Relaxed surfaces of Cs2SiSb2 (Ibam)

Miller indices refer to the conventional cell with roughly a = 8.0 Å, b = 15.0 Å, c = 6.8 Å. A slab's termination, or an adsorbate's site, needn't be the most stable one. Unless it was free, the lattice is the bulk crystal's, which may come from another functional.

A (010) slab (8 Cs, 8 Sb and 4 Si atoms), relaxed in r2SCAN:
20
Lattice="7.0656 0 0 0 8.0274 0 0 0 28.4045" pbc="T T F"
Cs 3.533 1.482 8.18
Cs 0 6.545 8.18
Sb 0 2.741 8.891
Sb 3.533 5.287 8.891
Si 1.766 4.014 10.354
Si 5.299 4.014 10.354
Sb 3.533 2.753 11.818
Sb 0 5.274 11.818
Cs 0 1.364 12.532
Cs 3.533 6.663 12.532
Cs 3.533 2.65 15.872
Cs 0 5.378 15.872
Sb 0 1.26 16.587
Sb 3.533 6.767 16.587
Si 1.766 0 18.05
Si 5.299 0 18.05
Sb 3.533 1.273 19.514
Sb 0 6.754 19.514
Cs 0 2.532 20.225
Cs 3.533 5.496 20.225

A (110) slab (8 Cs, 8 Sb and 4 Si atoms), relaxed in r2SCAN:
20
Lattice="7.0656 0 0 3.5328 8.6726 0 0 0 30.2121" pbc="T T F"
Cs 7.066 0.649 8.347
Sb 3.533 0.711 9.76
Cs 7.066 5.522 10.25
Sb 3.533 6.798 11.138
Si 1.773 0.003 11.568
Si 5.292 0.003 11.568
Sb 7.066 1.893 11.977
Cs 3.533 3.17 12.825
Sb 7.066 7.947 13.36
Cs 3.533 7.988 14.911
Cs 7.066 4.4 15.301
Sb 3.533 4.441 16.852
Cs 3.533 0.546 17.387
Sb 7.066 1.822 18.235
Si 1.773 3.713 18.644
Si 5.292 3.713 18.644
Sb 7.066 5.589 19.074
Cs 3.533 6.865 19.962
Sb 3.533 3.004 20.452
Cs 7.066 3.066 21.865

A (130) slab (12 Cs, 12 Sb and 6 Si atoms), relaxed in r2SCAN:
30
Lattice="7.0656 0 0 3.5328 14.286 0 0 0 31.5336" pbc="T T F"
Cs 7.066 6.096 8.258
Sb 3.533 6.588 9.558
Sb 7.066 8.745 10.962
Cs 3.533 10.149 11.007
Si 1.769 6.868 11.473
Si 5.297 6.868 11.473
Cs 3.533 3.462 11.846
Sb 7.066 5.004 11.942
Cs 7.066 12.438 12.629
Sb 3.533 7.113 13.393
Sb 3.533 13.221 13.852
Cs 7.066 7.835 14.739
Sb 3.533 1.081 15.165
Cs 7.066 2.629 15.212
Si 5.287 13.532 15.767
Si 8.844 13.532 15.767
Cs 3.533 10.148 16.321
Sb 7.066 11.697 16.369
Cs 3.533 4.942 16.794
Sb 3.533 13.843 17.681
Sb 7.066 5.664 18.14
Cs 3.533 0.339 18.905
Sb 3.533 7.773 19.592
Cs 7.066 9.316 19.688
Si 1.764 5.91 20.06
Si 5.302 5.91 20.06
Cs 7.066 2.629 20.526
Sb 3.533 4.033 20.572
Sb 7.066 6.189 21.975
Cs 3.533 6.681 23.275

A (100) slab (12 Cs, 12 Sb and 6 Si atoms), relaxed in r2SCAN:
30
Lattice="7.0656 0 0 0 15.3758 0 0 0 29.7196" pbc="T T F"
Cs 0 5.569 8.335
Cs 3.533 9.807 8.335
Sb 3.533 6.229 9.573
Sb 0 9.147 9.573
Si 1.766 7.688 10.852
Si 5.299 7.688 10.852
Sb 0 6.221 12.112
Sb 3.533 9.155 12.112
Cs 0 2.153 12.246
Cs 3.533 13.222 12.246
Cs 3.533 5.458 13.443
Cs 0 9.918 13.443
Sb 3.533 1.474 13.612
Sb 0 13.902 13.612
Si 1.766 0 14.86
Si 5.299 0 14.86
Sb 0 1.474 16.108
Sb 3.533 13.902 16.108
Cs 0 5.458 16.277
Cs 3.533 9.918 16.277
Cs 3.533 2.153 17.474
Cs 0 13.222 17.474
Sb 3.533 6.221 17.607
Sb 0 9.155 17.607
Si 1.766 7.688 18.868
Si 5.299 7.688 18.868
Sb 0 6.229 20.147
Sb 3.533 9.147 20.147
Cs 3.533 5.569 21.385
Cs 0 9.807 21.385
